Relaxed structures: R-3m BaGeF6(10-10) on P21/c TaON(100)

1 cell of BaGeF6(10-10) on 2 of TaON(100), with [0001] along [011]; the film is strained by +2.8% and −1.3% in the plane and +0.1% along its normal. The learned potential PET-MAD placed the film on the substrate, for up to three pairs of terminations. DFT then relaxed up to 6 Å on each side of the interface, with the rest of the substrate held and the rest of the film rigid, and the same atoms of each slab alone.

The interface (9 Ba, 54 F, 9 Ge, 32 N, 32 O and 32 Ta atoms), relaxed in r2SCAN+rVV10:
168
Lattice="5.0313 5.1739 0 -5.0313 5.1739 0 0 0 53.76" pbc="T T F"
O 1.349 2.797 7.173
O -3.862 5.383 7.174
O 1.169 5.383 7.174
O 1.348 7.971 7.173
Ta 0.358 3.987 8.319
Ta -2.874 6.575 8.315
Ta 2.157 6.575 8.315
Ta 0.358 9.161 8.319
N -1.252 2.757 8.909
N -1.264 5.346 8.906
N 3.767 5.346 8.906
N -1.252 7.931 8.909
N 1.22 2.645 9.661
N -3.737 5.233 9.66
N 1.295 5.233 9.66
N 1.22 7.819 9.661
Ta -0.277 1.399 10.275
Ta -2.238 3.986 10.273
Ta 2.793 3.986 10.273
Ta -0.277 6.573 10.275
O -1.636 2.288 11.401
O -0.88 4.875 11.4
O 4.152 4.875 11.4
O -1.636 7.462 11.401
O 0.858 1.373 12.054
O -3.372 3.96 12.053
O 1.659 3.96 12.053
O 0.857 6.547 12.054
Ta 0.225 4.829 13.158
Ta -2.74 7.416 13.158
Ta 2.291 7.416 13.158
Ta 0.225 10.003 13.158
N -1.226 3.582 13.889
N -1.29 6.169 13.889
N 3.742 6.169 13.889
N -1.226 8.756 13.889
N 1.226 3.473 14.448
N -3.742 6.06 14.448
N 1.29 6.06 14.448
N 1.226 8.647 14.448
Ta -0.225 2.226 15.179
Ta -2.291 4.813 15.179
Ta 2.74 4.813 15.179
Ta -0.225 7.4 15.179
O -1.652 3.083 16.304
O -0.864 5.67 16.304
O 4.168 5.67 16.304
O -1.652 8.257 16.304
O 0.864 2.208 16.922
O -3.379 4.795 16.922
O 1.652 4.795 16.922
O 0.864 7.382 16.922
Ta 0.225 0.478 18.046
Ta -2.74 3.065 18.046
Ta 2.291 3.065 18.046
Ta 0.225 5.652 18.046
N -1.29 1.818 18.777
N -1.226 4.405 18.777
N 3.805 4.405 18.777
N -1.29 6.992 18.777
N 1.29 1.709 19.336
N -3.805 4.296 19.336
N 1.226 4.296 19.336
N 1.29 6.883 19.336
Ta -0.225 3.049 20.067
Ta -2.291 5.636 20.067
Ta 2.74 5.636 20.067
Ta -0.225 8.223 20.067
O -0.85 1.318 21.175
O -1.66 3.91 21.178
O 3.377 3.906 21.188
O -0.864 6.498 21.189
O 0.886 3.02 21.813
O -3.394 5.599 21.811
O 1.646 5.612 21.824
O 0.864 8.192 21.824
Ta 0.275 1.304 22.938
Ta -2.784 3.888 22.934
Ta 2.266 3.885 22.948
Ta 0.249 6.476 22.945
N -1.296 2.637 23.532
N -1.258 5.244 23.578
N 3.828 5.229 23.582
N -1.278 7.825 23.634
N 1.293 2.544 24.278
N -3.79 5.13 24.298
N 1.212 5.126 24.276
N 1.289 7.716 24.3
Ta -0.35 3.893 24.869
Ta 2.847 6.499 24.888
Ta -0.318 9.105 24.946
Ta -2.178 6.476 24.967
O -1.103 2.395 26.01
O 3.427 4.913 26.012
O -1.316 4.997 26.059
O -1.003 7.567 26.085
F -3.451 6.656 26.788
F 0.846 9.42 27.132
F -0.671 0.815 28.183
Ge -3.983 5.681 28.275
Ba -1.51 8.484 28.435
F -2.269 5.372 28.625
F 2.25 7.387 28.99
F 1.18 2.087 29.16
F 1.608 4.867 29.386
F -4.394 4.649 29.717
F -0.086 6.614 29.742
Ba -0.897 3.76 30.32
Ge 1.601 6.423 30.332
F 3.303 6.128 30.901
F -1.759 8.149 31.087
F 1.584 7.921 31.336
F 0.922 5.485 31.718
F -2.402 5.684 31.715
F 0.857 2.263 31.795
Ge -2.521 7.313 32.491
Ba 0.014 9.896 32.484
F -0.896 3.744 33.144
F 2.448 3.79 33.214
F -0.887 7.129 33.218
F -3.303 6.549 33.93
F 3.413 6.503 33.858
F 1.719 8.335 33.855
Ge -1.681 2.991 34.588
Ba 0.837 5.58 34.589
F -0.057 9.78 35.246
F -0.049 2.817 35.319
F -1.744 4.653 35.316
F 2.557 4.024 35.957
F -0.78 7.366 35.96
F 2.567 7.411 36.031
Ba -3.356 6.442 36.691
Ge -0.842 9.027 36.689
F 0.781 5.469 37.347
F 4.126 5.515 37.417
F 0.79 8.854 37.421
F 0.059 3.054 38.061
F -1.635 4.886 38.058
F -1.626 8.273 38.133
Ge -0.003 4.716 38.791
Ba 2.514 7.304 38.792
F -3.411 6.331 39.449
F 1.628 4.542 39.522
F -0.067 6.378 39.519
F -0.787 3.962 40.234
F 4.234 5.748 40.16
F 0.898 9.091 40.163
Ge -4.199 5.575 40.884
Ba -1.686 8.141 40.928
F 0.736 2.051 41.621
F -2.572 5.433 41.627
F 2.504 7.318 41.681
F 1.901 4.87 42.228
F 0.093 6.615 42.252
F 0.047 9.976 42.322
Ba -0.76 3.911 43.015
Ge 1.701 6.467 43.055
F -1.846 8.004 43.674
F 3.326 6.373 43.854
F 1.562 8.094 43.86
F 0.811 2.205 44.442
F -2.421 5.581 44.413
F 0.907 5.617 44.381
Ba -0.091 9.801 45.003
Ge -2.553 7.242 45.198
F -0.899 7.164 45.844
F 2.389 3.718 45.878
F -3.378 6.387 46.535

The strained slab of R-3m BaGeF6(10-10) alone (9 Ba, 54 F and 9 Ge atoms), relaxed in r2SCAN+rVV10:
72
Lattice="5.0313 5.1739 0 -5.0313 5.1739 0 0 0 33.6" pbc="T T F"
F -3.329 6.501 6.98
F 0.978 9.17 7.64
F 4.255 5.71 7.666
Ge -4.152 5.646 8.316
Ba -1.578 8.259 8.494
F 0.735 2.13 9.101
F -2.489 5.511 9.079
F 2.461 7.275 9.126
F 1.807 4.794 9.635
F 0.037 6.519 9.636
F 0.169 10.058 9.837
Ge 1.657 6.419 10.443
Ba -0.915 3.802 10.497
F -1.729 8.073 11.163
F 3.26 6.268 11.254
F 1.45 8.015 11.269
F 0.851 5.568 11.816
F 0.891 2.277 11.871
F -2.412 5.654 11.878
Ge -2.511 7.306 12.607
Ba 0.005 9.914 12.577
F -0.89 3.746 13.256
F 2.454 3.792 13.326
F -0.882 7.131 13.33
F 3.418 6.505 13.97
F -3.298 6.551 14.042
F 1.724 8.337 13.967
Ge -1.675 2.993 14.7
Ba 0.842 5.582 14.702
F -0.044 2.819 15.431
F -1.739 4.655 15.428
F -0.052 9.782 15.358
F 2.562 4.026 16.069
F -0.774 7.368 16.072
F 2.572 7.413 16.143
Ba -3.351 6.444 16.803
Ge -0.837 9.029 16.802
F 0.787 5.471 17.459
F 4.131 5.517 17.529
F 0.795 8.855 17.533
F 0.064 3.056 18.174
F -1.63 4.888 18.171
F -1.621 8.275 18.245
Ge 0.002 4.718 18.903
Ba 2.519 7.306 18.905
F 1.633 4.544 19.634
F -3.406 6.333 19.561
F -0.062 6.379 19.631
F -0.782 3.964 20.347
F 4.24 5.75 20.272
F 0.903 9.092 20.275
Ge -4.194 5.577 20.996
Ba -1.681 8.143 21.04
F 0.741 2.053 21.733
F -2.567 5.434 21.739
F 2.509 7.32 21.793
F 1.906 4.872 22.341
F 0.098 6.617 22.364
F 0.052 9.978 22.434
Ba -0.755 3.913 23.127
Ge 1.707 6.469 23.167
F -1.841 8.006 23.786
F 3.331 6.375 23.967
F 1.567 8.096 23.973
F -2.416 5.583 24.525
F 0.912 5.619 24.493
F 0.816 2.207 24.555
Ba -0.085 9.803 25.115
Ge -2.548 7.244 25.31
F 2.394 3.719 25.99
F -0.894 7.165 25.956
F -3.373 6.389 26.647
